Relaxed structures from a DFT study of these cases:
- a Si dangling bond (backed by three Si, a model of the Pb1 centre) with added S near the interface of SiO2 on Si(001)
- a Si dangling bond (backed by three Si, a model of the Pb1 centre) near the interface of SiO2 on Si(001)

They can include metastable forms and reference structures, such as a clean host or a free molecule. Learned potentials proposed many of the starting structures, and made any amorphous part.

A periodic cell (H5O86SSi166, charge +1), relaxed in r2SCAN:
258
Lattice="12.1738 0 0 0 12.1738 0 -0.3008 0.1299 29.8115" pbc="T T T"
O 0.895 8.463 0.02
O 5.949 6.069 0.075
O 3.81 1.589 0.174
Si 9.49 11.067 0.176
Si 2.43 9.015 0.396
Si 2.296 1.016 0.537
Si 11.621 7.78 0.511
Si 4.446 5.589 0.608
Si 7.45 6.564 0.634
Si 5.291 2.085 0.666
Si 11.945 4.034 0.748
Si 7.267 10.421 0.729
O 9.972 0.289 0.85
Si 9.63 3.325 0.897
Si 10.553 9.539 1.579
Si 2.465 11.071 1.69
Si 3.464 7.37 1.793
Si 5.963 0.161 1.895
Si 1.135 2.512 1.939
Si 12.062 6.025 1.968
Si 7.142 8.474 1.999
Si 9.77 1.346 2.098
Si 4.816 3.829 2.091
Si 8.423 4.962 2.051
O 11.671 10.519 2.252
Si 4.191 11.584 3.243
Si 7.904 0.628 3.295
Si 2.933 3.164 3.328
Si 1.743 6.685 3.254
Si 5.242 7.979 3.263
Si 9.004 9.046 3.289
Si 0.772 10.593 3.28
Si 11.627 1.782 3.421
Si 6.652 4.303 3.419
Si 10.252 5.583 3.386
Si 3.556 1.263 4.61
Si 1.16 8.595 4.554
Si 8.467 10.936 4.622
Si 7.207 2.425 4.696
Si 10.89 3.68 4.652
Si 2.357 4.95 4.712
Si 5.987 6.182 4.667
Si 4.777 9.796 4.666
Si 0.038 0.028 4.811
Si 9.672 7.356 4.762
Si 5.37 1.837 6.018
Si 9.072 3.047 6.016
Si 0.521 4.318 6.036
Si 11.542 8.004 6.014
Si 2.948 9.176 6.008
Si 6.634 10.371 6.013
Si 10.288 11.569 6.019
Si 1.829 0.683 6.112
Si 4.191 5.54 6.051
Si 7.81 6.758 6.057
Si 9.676 1.231 7.376
Si 1.158 2.514 7.416
Si 4.796 3.687 7.378
Si 8.427 4.889 7.371
Si -0.071 6.151 7.377
Si 3.577 7.365 7.399
Si 7.224 8.568 7.422
Si 10.887 9.775 7.415
Si 2.376 10.987 7.412
Si 6.006 12.196 7.38
Si 7.839 0.646 8.732
Si 11.494 1.869 8.743
Si 10.27 5.516 8.723
Si 2.985 3.103 8.762
Si 6.614 4.284 8.752
Si 1.753 6.733 8.751
Si 5.402 7.95 8.778
Si 9.058 9.154 8.778
Si 0.535 10.408 8.765
Si 4.196 11.581 8.764
Si -0.074 0.065 10.121
Si 3.574 1.255 10.101
Si 7.24 2.467 10.11
Si 10.896 3.701 10.104
Si 2.387 4.918 10.126
Si 6.001 6.101 10.136
Si 9.641 7.299 10.125
Si 1.124 8.555 10.095
Si 4.797 9.771 10.132
Si 8.443 11.005 10.105
Si 2.951 9.141 11.448
Si 1.752 0.665 11.484
Si 5.403 1.854 11.453
Si 9.065 3.11 11.469
Si 0.573 4.279 11.47
Si 4.182 5.509 11.53
Si 7.825 6.683 11.513
Si 11.48 7.921 11.455
Si 6.621 10.402 11.472
Si 10.263 11.631 11.462
Si 6.001 0.055 12.836
Si 9.68 1.302 12.826
Si -0.03 6.102 12.813
Si 7.194 8.552 12.795
Si 10.83 9.764 12.768
Si 2.333 10.963 12.773
Si 1.189 2.486 12.893
Si 4.812 3.645 12.855
Si 8.45 4.867 12.926
Si 3.537 7.354 12.866
Si 8.993 9.199 14.129
Si 0.499 10.319 14.091
Si 4.142 11.555 14.136
Si 7.832 0.75 14.171
Si 11.499 1.902 14.213
Si 10.362 5.51 14.194
Si 5.38 7.982 14.176
Si 3.053 3.013 14.289
Si 6.581 4.228 14.288
Si 1.738 6.694 14.258
Si 9.719 7.4 15.442
Si 8.37 11.067 15.448
Si -0.103 12.149 15.417
Si 5.977 6.163 15.501
Si 3.59 1.103 15.632
Si 10.929 3.706 15.642
Si 2.503 4.885 15.61
Si 1.046 8.543 15.566
Si 4.775 9.785 15.558
Si 7.148 2.392 15.758
Si 7.945 6.587 16.665
Si 10.283 11.437 16.733
Si 1.77 0.107 16.808
Si 2.827 9.356 16.823
Si 6.44 10.927 16.79
Si 8.895 3.549 16.891
Si 0.684 4.313 16.944
Si 11.245 8.456 16.9
Si 5.534 1.047 17.01
Si 4.302 5.57 17.023
O 8.304 5.061 17.142
O 10.738 9.956 17.266
O 2.322 10.827 17.324
O 0.392 5.777 17.597
H 4.793 4.346 17.726
H 10.043 0.153 17.9
O 7.844 7.62 17.923
O 1.249 0.769 18.2
O 1.043 3.356 18.221
O 3.056 8.425 18.165
O 6.883 10.154 18.183
O 9.246 3.082 18.421
O 11.326 7.828 18.405
Si 4.127 7.298 18.656
Si 11.71 6.332 18.849
Si 7.016 8.669 18.824
O 10.385 5.438 19.018
O 5.523 8.069 18.963
Si 1.573 2.084 19.067
Si 4.6 1.328 19.216
O 3.186 2.168 19.267
Si 9.664 4.119 19.606
O 4.326 11.997 19.803
O 3.687 6.71 20.127
O 5.628 2.107 20.2
O 0.44 6.331 20.169
O 7.807 8.799 20.223
O 8.368 4.608 20.409
O 0.766 1.952 20.466
O 10.728 3.37 20.527
H 2.118 10.99 20.561
O 6.03 5.691 20.777
Si 3.45 11.354 21.035
O 8.008 1.464 21.125
H 2.382 7.979 21.129
O 10.579 0.829 21.198
Si 11.52 2.16 21.213
O 8.682 11.124 21.158
Si 4.668 6.326 21.38
Si 6.547 2.016 21.528
Si 7.242 4.908 21.502
Si 8.087 9.674 21.553
O 4.179 10.043 21.646
Si 9.091 0.409 21.698
Si 0.523 6.917 21.668
O 1.719 7.989 21.826
O 11.298 7.633 22.029
O 6.706 3.511 22.128
O 3.344 0.294 22.209
O 5.04 7.656 22.21
O 3.953 5.207 22.299
O 6.686 9.79 22.341
O 9.159 8.997 22.535
O 5.853 1.058 22.646
O 0.715 5.636 22.64
Si 5.197 9.22 22.582
O 11.769 2.62 22.746
O 7.768 5.841 22.72
O 3.858 2.645 23.137
Si 4.322 1.105 23.198
O 9.928 4.511 23.188
Si 10.37 8.199 23.208
O 8.993 0.469 23.322
Si 3.825 4.191 23.55
Si 8.931 5.616 23.821
Si 10.964 3.47 23.863
O 9.74 6.985 24.091
Si 1.029 5.264 24.17
O 11.264 9.114 24.212
O 4.916 9.394 24.181
O 2.405 4.448 24.267
O 11.314 0.217 24.432
Si 9.854 0.881 24.617
O 4.991 4.469 24.649
O 4.241 0.44 24.683
O 10.066 2.475 24.77
O -0.144 4.301 24.754
O 1.12 6.626 25.022
O 1.694 11.962 24.96
O 4.785 7.01 25.133
O 8.326 5.074 25.211
Si 5.387 8.477 25.433
O 7.016 8.486 25.574
Si 0.215 12.123 25.593
Si 4.901 5.564 25.834
Si 11.152 9.345 25.817
Si 3.08 12.264 25.752
O 9.179 0.349 25.975
O 9.556 9.371 26.088
O 11.899 10.72 26.284
Si 1.094 7.354 26.456
O 2.229 8.511 26.46
O 0.298 1.273 26.571
O 11.839 8.109 26.63
Si 8.034 9.23 26.592
O 2.896 1.385 26.722
Si 7.704 4.984 26.683
O 3.624 5.215 26.743
O 6.228 5.632 26.743
O 3.303 10.996 26.73
O 4.783 8.944 26.871
O 7.454 10.726 26.853
O 7.471 3.441 27.105
Si 3.286 9.461 27.225
Si 8.403 11.975 27.258
Si 1.539 1.906 27.445
O 1.706 3.531 27.615
O 1.359 6.207 27.594
O 8.673 5.796 27.71
Si 2.436 4.988 27.796
O 7.525 0.964 27.937
O 8.095 8.414 27.994
Si 7.398 2.498 28.406
O 9.433 11.381 28.387
Si 8.694 7.082 28.712
O 2.953 9.361 28.81
O 1.282 1.192 28.886
H -0.152 4.353 29.138
O 5.998 2.61 29.249
O 10.244 7.36 29.184
O 8.655 2.957 29.299
O 3.135 5.142 29.261
S 5.299 11.457 29.723

A periodic cell (H5O86SSi166, net moment 1 μB), relaxed in r2SCAN:
258
Lattice="12.1738 0 0 0 12.1738 0 -0.3008 0.1299 29.8115" pbc="T T T"
O 0.965 8.304 0.017
O 5.994 5.968 0.074
S 6.23 9.358 0.112
Si 9.579 11.396 0.091
O 3.821 1.406 0.222
Si 2.457 8.952 0.386
O 10.51 10.106 0.363
Si 2.269 0.937 0.543
Si 4.486 5.545 0.632
Si 11.734 7.649 0.645
Si 5.273 1.992 0.718
Si 11.928 3.915 0.733
Si 7.491 6.468 0.668
Si 9.595 3.247 0.891
Si 7.4 10.944 0.852
O 10.212 0.326 1.078
Si 2.336 10.988 1.664
Si 3.52 7.342 1.806
Si 7.099 8.397 1.896
Si 10.903 9.453 1.851
Si 6.125 0.245 2.027
Si 1.132 2.448 1.962
Si 12.107 5.859 2.011
Si 4.807 3.776 2.106
Si 8.438 4.878 2.06
Si 9.772 1.41 2.245
Si 0.511 10.424 3.14
Si 8.966 9.173 3.188
Si 4.186 11.56 3.15
Si 2.922 3.146 3.34
Si 1.777 6.639 3.259
Si 5.287 7.947 3.294
Si 6.648 4.277 3.438
Si 10.244 5.565 3.397
Si 7.88 0.756 3.464
Si 11.63 1.841 3.515
Si 1.126 8.56 4.529
Si 3.557 1.218 4.574
Si 4.761 9.798 4.628
Si 8.429 10.977 4.644
Si 10.891 3.724 4.74
Si 2.373 4.928 4.742
Si 5.994 6.156 4.688
Si 9.619 7.408 4.686
Si -0.038 12.113 4.721
Si 7.24 2.512 4.834
Si 1.788 0.609 6.028
Si 5.35 1.832 6.03
Si 11.5 7.991 5.985
Si 2.929 9.163 5.969
Si 6.6 10.376 6.01
Si 10.259 11.558 6.031
Si 9.086 3.106 6.122
Si 0.536 4.335 6.079
Si 4.203 5.518 6.072
Si 7.819 6.762 6.053
Si 9.674 1.23 7.4
Si 1.149 2.461 7.377
Si 4.784 3.668 7.401
Si 8.443 4.941 7.432
Si 12.093 6.172 7.392
Si 3.569 7.364 7.384
Si 7.21 8.572 7.412
Si 10.88 9.765 7.411
Si 2.364 10.967 7.39
Si 5.991 12.194 7.388
Si 7.828 0.644 8.74
Si 11.498 1.86 8.749
Si 2.96 3.077 8.754
Si 6.608 4.288 8.765
Si 10.28 5.545 8.767
Si 1.75 6.747 8.751
Si 5.392 7.949 8.771
Si 9.048 9.156 8.775
Si 0.53 10.399 8.759
Si 4.176 11.576 8.758
Si -0.071 0.057 10.124
Si 3.565 1.247 10.105
Si 7.239 2.469 10.117
Si 10.901 3.7 10.11
Si 2.37 4.91 10.111
Si 5.987 6.105 10.14
Si 9.64 7.322 10.15
Si 1.124 8.561 10.104
Si 4.789 9.771 10.128
Si 8.439 11.005 10.109
Si 1.748 0.663 11.493
Si 5.397 1.853 11.452
Si 9.066 3.111 11.473
Si 0.57 4.283 11.478
Si 4.167 5.504 11.524
Si 7.815 6.689 11.517
Si 11.482 7.938 11.472
Si 2.95 9.146 11.454
Si 6.614 10.402 11.472
Si 10.262 11.633 11.465
Si 5.999 0.057 12.838
Si 9.683 1.305 12.83
Si -0.033 6.107 12.819
Si 7.189 8.556 12.802
Si 10.834 9.776 12.783
Si 2.335 10.966 12.783
Si 1.188 2.489 12.899
Si 4.807 3.645 12.854
Si 8.446 4.873 12.925
Si 3.531 7.354 12.864
Si 8.992 9.204 14.135
Si 0.502 10.33 14.105
Si 4.144 11.558 14.144
Si 7.832 0.753 14.171
Si 11.498 1.909 14.221
Si 10.356 5.518 14.195
Si 5.373 7.985 14.178
Si 3.053 3.016 14.294
Si 6.579 4.231 14.286
Si 1.737 6.701 14.262
Si 9.723 7.407 15.45
Si -0.098 12.16 15.431
Si 5.976 6.168 15.501
Si 8.371 11.072 15.452
Si 3.592 1.107 15.639
Si 10.924 3.719 15.646
Si 2.507 4.893 15.612
Si 1.052 8.55 15.574
Si 4.776 9.788 15.567
Si 7.153 2.399 15.757
Si 7.944 6.594 16.662
Si 10.282 11.445 16.737
Si 1.776 0.109 16.821
Si 2.831 9.358 16.836
Si 6.443 10.932 16.797
Si 8.892 3.558 16.901
Si 0.683 4.329 16.937
Si 11.253 8.468 16.905
Si 5.542 1.057 17.008
Si 4.306 5.575 17.03
O 8.293 5.068 17.147
O 10.735 9.964 17.274
O 2.323 10.828 17.339
O 0.407 5.791 17.604
H 4.798 4.352 17.733
H 10.038 0.159 17.906
O 7.845 7.628 17.92
O 1.26 0.771 18.217
O 1.032 3.359 18.206
O 3.066 8.427 18.18
O 6.888 10.164 18.194
O 9.239 3.107 18.44
O 11.353 7.85 18.416
Si 4.141 7.302 18.669
Si 7.028 8.677 18.829
Si 11.72 6.348 18.851
O 10.381 5.47 18.993
O 5.535 8.077 18.977
Si 1.581 2.102 19.058
Si 4.606 1.362 19.204
O 3.193 2.202 19.242
Si 9.675 4.155 19.607
O 4.334 12.032 19.798
O 3.714 6.715 20.147
O 5.613 2.159 20.196
O 0.432 6.319 20.183
O 7.833 8.801 20.221
O 8.404 4.652 20.443
O 0.788 1.987 20.466
O 10.764 3.426 20.516
H 2.144 11.004 20.576
O 6.066 5.717 20.812
O 7.992 1.461 21.045
Si 3.47 11.4 21.043
O 10.585 0.868 21.109
H 2.406 7.941 21.125
O 8.723 11.135 21.11
Si 11.53 2.192 21.189
Si 4.703 6.361 21.405
Si 6.554 2.031 21.505
Si 7.272 4.926 21.538
Si 8.132 9.692 21.538
Si 9.105 0.437 21.622
Si 0.544 6.9 21.683
O 4.224 10.117 21.678
O 1.73 7.988 21.81
O 6.746 3.511 22.13
O 11.325 7.607 22.077
O 3.343 0.37 22.187
O 5.067 7.712 22.2
O 3.999 5.257 22.348
O 6.737 9.824 22.332
O 9.215 9.027 22.515
O 5.863 1.071 22.624
O 0.774 5.614 22.639
Si 5.244 9.27 22.591
O 11.751 2.611 22.736
O 7.779 5.838 22.779
O 9.012 0.538 23.236
Si 4.337 1.143 23.195
O 3.91 2.696 23.168
O 9.977 4.569 23.207
Si 10.399 8.222 23.234
Si 3.881 4.237 23.6
Si 10.982 3.484 23.863
Si 8.959 5.642 23.87
O 9.731 7.035 24.125
Si 1.063 5.266 24.183
O 11.3 9.139 24.227
O 4.979 9.439 24.187
O 2.461 4.491 24.318
O 11.245 0.22 24.491
Si 9.796 0.923 24.586
O 4.237 0.453 24.664
O -0.093 4.272 24.748
O 5.052 4.513 24.692
O 10.057 2.509 24.758
O 1.671 12.04 24.922
O 1.089 6.638 25.017
O 4.854 7.056 25.137
O 8.399 5.082 25.27
Si 5.441 8.529 25.452
O 7.065 8.557 25.613
Si 0.206 12.168 25.604
Si 3.063 0.115 25.729
O 8.95 0.424 25.847
Si 11.192 9.385 25.834
Si 4.973 5.625 25.869
O 9.599 9.477 26.088
O -0.21 10.746 26.299
O 2.252 8.506 26.427
Si 1.104 7.366 26.457
O 0.303 1.324 26.569
O 11.856 8.134 26.642
O 2.902 1.398 26.714
Si 7.766 5.021 26.747
Si 8.107 9.248 26.654
O 3.26 11.004 26.683
O 3.698 5.275 26.781
O 6.312 5.727 26.759
O 4.79 8.994 26.862
O 7.51 10.713 27.009
O 7.452 3.501 27.177
Si 3.281 9.479 27.207
Si 8.292 12.11 27.219
Si 1.555 1.937 27.447
O 1.755 3.559 27.591
O 1.393 6.214 27.58
O 7.237 1.008 27.792
Si 2.483 5.012 27.805
O 8.772 5.757 27.786
O 8.258 8.344 27.97
O 9.453 11.912 28.338
Si 7.272 2.495 28.42
Si 8.776 7.053 28.793
O 2.931 9.38 28.783
O 1.279 1.235 28.884
H -0.129 4.295 29.142
O 5.886 2.64 29.259
O 3.147 5.137 29.281
O 10.297 7.335 29.334
O 8.56 2.745 29.363

A periodic cell (H5O86SSi166, charge +1), relaxed in HSE06:
258
Lattice="12.1738 0 0 0 12.1738 0 -0.3008 0.1299 29.8115" pbc="T T T"
O 0.964 8.324 0.029
O 5.974 6.117 0.136
Si 9.606 11.318 0.107
O 3.786 1.484 0.245
Si 2.45 8.972 0.398
O 10.645 10.175 0.512
Si 2.248 0.962 0.556
Si 4.468 5.614 0.632
Si 5.246 2.066 0.698
Si 7.472 6.615 0.684
Si 11.734 7.675 0.655
Si 11.917 3.925 0.761
Si 7.471 10.469 0.831
O 10.06 0.431 0.931
Si 9.572 3.337 0.924
Si 2.317 11.001 1.681
Si 3.508 7.379 1.828
Si 5.91 0.153 1.925
Si 1.107 2.447 1.977
Si 12.113 5.875 2.007
Si 10.993 9.435 1.967
Si 4.789 3.828 2.095
Si 8.417 4.988 2.079
Si 7.263 8.513 2.078
Si 9.727 1.425 2.196
Si 0.561 10.415 3.216
Si 4.096 11.538 3.221
Si 7.865 0.574 3.316
Si 2.911 3.147 3.335
Si 1.777 6.647 3.276
Si 5.301 7.996 3.281
Si 6.64 4.281 3.419
Si 10.268 5.552 3.412
Si 9.127 9.07 3.381
Si 11.602 1.786 3.489
Si 3.52 1.229 4.596
Si 1.149 8.54 4.577
Si 7.185 2.398 4.701
Si 10.881 3.673 4.711
Si 2.363 4.92 4.741
Si 5.997 6.165 4.671
Si 4.749 9.788 4.671
Si 8.453 10.921 4.678
Si -0.047 12.103 4.75
Si 9.694 7.317 4.808
Si 5.339 1.807 6.01
Si 9.045 3.021 6.033
Si 2.935 9.139 6.013
Si 6.601 10.355 6.026
Si 1.767 0.608 6.051
Si 0.522 4.303 6.065
Si 4.201 5.519 6.058
Si 7.809 6.73 6.07
Si 11.552 7.963 6.055
Si 10.259 11.55 6.059
Si 9.661 1.218 7.399
Si 1.137 2.454 7.386
Si 4.789 3.657 7.375
Si 8.415 4.864 7.385
Si -0.066 6.122 7.415
Si 3.571 7.336 7.404
Si 7.209 8.547 7.422
Si 10.877 9.748 7.43
Si 2.356 10.959 7.399
Si 5.988 12.182 7.384
Si 7.82 0.627 8.737
Si 11.484 1.852 8.746
Si 2.965 3.064 8.737
Si 10.259 5.492 8.733
Si 6.6 4.257 8.755
Si 1.757 6.71 8.767
Si 5.393 7.927 8.779
Si 9.043 9.133 8.78
Si 0.526 10.389 8.766
Si 4.173 11.563 8.754
Si -0.083 0.048 10.117
Si 3.561 1.236 10.093
Si 7.23 2.447 10.113
Si 10.889 3.682 10.107
Si 2.379 4.88 10.114
Si 5.988 6.077 10.131
Si 9.627 7.279 10.123
Si 1.117 8.539 10.094
Si 4.783 9.756 10.118
Si 8.431 10.987 10.101
Si 5.388 1.837 11.443
Si 11.469 7.907 11.445
Si 2.943 9.129 11.437
Si 1.74 0.654 11.476
Si 9.056 3.092 11.464
Si 0.566 4.262 11.464
Si 4.171 5.482 11.517
Si 7.812 6.662 11.505
Si 6.606 10.388 11.459
Si 10.252 11.618 11.453
Si 9.674 1.288 12.817
Si 4.802 3.627 12.846
Si -0.038 6.088 12.797
Si 3.527 7.336 12.842
Si 7.182 8.536 12.775
Si 10.823 9.752 12.752
Si 2.325 10.953 12.756
Si 5.992 12.216 12.821
Si 1.181 2.474 12.887
Si 8.438 4.85 12.915
Si 5.367 7.969 14.149
Si 8.982 9.189 14.102
Si 0.492 10.311 14.071
Si 4.133 11.547 14.114
Si 7.821 0.742 14.153
Si 11.49 1.893 14.203
Si 10.351 5.497 14.172
Si 1.731 6.685 14.234
Si 3.044 3.004 14.28
Si 6.57 4.212 14.275
Si 9.714 7.392 15.41
Si 8.364 11.057 15.418
Si -0.107 12.139 15.4
Si 5.968 6.156 15.475
Si 1.047 8.535 15.539
Si 4.767 9.777 15.524
Si 3.583 1.089 15.612
Si 10.917 3.704 15.626
Si 2.497 4.886 15.59
Si 7.138 2.379 15.742
Si 7.937 6.587 16.628
Si 10.275 11.424 16.703
Si 1.769 0.089 16.788
Si 2.829 9.343 16.797
Si 6.433 10.919 16.752
Si 8.879 3.549 16.873
Si 0.677 4.314 16.917
Si 11.245 8.448 16.86
Si 5.524 1.032 16.988
Si 4.3 5.563 17.001
O 8.283 5.059 17.096
O 10.731 9.942 17.222
O 2.321 10.81 17.295
O 0.399 5.763 17.601
H 4.788 4.334 17.693
H 10.033 0.131 17.874
O 7.845 7.625 17.88
O 3.075 8.41 18.131
O 6.874 10.149 18.143
O 1.258 0.75 18.183
O 1.044 3.328 18.161
O 9.209 3.106 18.413
O 11.335 7.83 18.365
Si 4.145 7.292 18.636
Si 11.696 6.337 18.827
Si 7.026 8.671 18.787
O 5.54 8.061 18.935
Si 1.577 2.078 19.027
O 10.359 5.459 18.965
Si 4.593 1.325 19.2
O 3.187 2.173 19.221
Si 9.657 4.147 19.58
O 4.303 12.011 19.814
O 3.719 6.721 20.118
O 5.614 2.111 20.181
O 0.384 6.334 20.17
O 7.829 8.82 20.176
O 0.772 1.971 20.427
O 8.398 4.644 20.431
O 10.749 3.407 20.471
H 2.113 11.007 20.619
O 6.072 5.739 20.794
O 10.577 0.869 21.116
O 7.987 1.463 21.081
H 2.403 7.94 21.061
O 8.707 11.144 21.106
Si 3.446 11.394 21.071
Si 11.523 2.191 21.159
Si 4.701 6.364 21.379
Si 6.538 2.025 21.503
Si 7.262 4.925 21.516
Si 8.113 9.697 21.503
Si 9.102 0.434 21.633
Si 0.529 6.954 21.648
O 1.713 8.042 21.722
O 4.197 10.112 21.706
O 6.711 3.518 22.094
O 11.328 7.674 22.066
O 3.339 0.363 22.217
O 5.039 7.704 22.202
O 4.001 5.242 22.301
O 6.716 9.81 22.293
O 9.185 9.032 22.489
O 5.849 1.09 22.642
O 0.776 5.687 22.623
Si 5.232 9.26 22.588
O 11.757 2.645 22.694
O 7.766 5.822 22.767
Si 4.326 1.15 23.214
O 3.886 2.696 23.182
O 9.968 4.58 23.201
Si 10.374 8.249 23.213
O 9.035 0.516 23.251
Si 3.871 4.247 23.567
Si 10.995 3.507 23.829
Si 8.951 5.654 23.85
O 9.719 7.048 24.087
Si 1.067 5.31 24.154
O 11.234 9.171 24.236
O 5.009 9.433 24.193
O 2.459 4.533 24.281
O 11.301 0.25 24.465
Si 9.847 0.934 24.569
O 4.235 0.473 24.692
O 10.087 2.521 24.728
O -0.084 4.307 24.707
O 5.039 4.537 24.659
O 1.107 6.666 25.016
O 1.688 12.011 24.973
O 4.8 7.072 25.153
O 8.399 5.13 25.27
Si 5.429 8.525 25.465
Si 0.214 12.167 25.614
O 7.05 8.524 25.665
Si 3.077 0.12 25.764
Si 4.94 5.627 25.847
Si 11.162 9.388 25.843
O 9.063 0.435 25.873
O 9.577 9.429 26.158
O -0.259 10.761 26.302
Si 1.107 7.38 26.455
O 2.248 8.527 26.473
O 0.308 1.318 26.586
O 11.859 8.146 26.633
O 2.902 1.403 26.748
Si 7.75 5.11 26.734
O 6.274 5.752 26.739
Si 8.061 9.294 26.668
O 3.287 11.02 26.732
O 3.684 5.237 26.765
O 4.794 9 26.883
O 7.458 10.784 26.89
O 7.476 3.598 27.213
Si 3.292 9.489 27.236
Si 8.31 12.124 27.186
Si 1.551 1.939 27.464
O 1.748 3.559 27.636
O 1.39 6.218 27.57
O 7.35 1.088 27.778
Si 2.478 5.019 27.8
O 8.715 5.938 27.75
O 8.144 8.53 28.097
O 9.384 11.735 28.343
Si 7.311 2.56 28.421
Si 8.731 7.184 28.803
O 2.97 9.38 28.822
O 1.266 1.23 28.9
H -0.161 4.275 29.161
O 5.914 2.634 29.266
O 3.164 5.196 29.267
O 8.564 2.861 29.384
O 10.247 7.452 29.362
S 5.486 11.406 29.771
